Relaxed crystal structures

Ni15O16 (C2/m), relaxed in r2SCAN:
{"group": "C2/m", "cell": {"a": 10.2, "b": 5.839, "c": 10.153, "beta": 109.9}, "sites": [["Ni", "2a", 0, 0, 0], ["Ni", "4i", 0.2529, 0, 0.7517], ["Ni", "4f", 0.25, 0.25, 0.5], ["Ni", "2c", 0, 0, 0.5], ["Ni", "4e", 0.25, 0.25, 0], ["Ni", "2b", 0, 0.5, 0], ["Ni", "4i", 0.7456, 0, 0.7433], ["Ni", "8j", 0.5005, 0.2466, 0.7433], ["O", "4i", 0.125, 0, 0.3759], ["O", "4i", 0.3747, 0, 0.1258], ["O", "4i", 0.371, 0, 0.6289], ["O", "8j", 0.137, 0.2258, 0.6373], ["O", "4i", 0.1204, 0, 0.8787], ["O", "8j", 0.3714, 0.242, 0.8709]]}
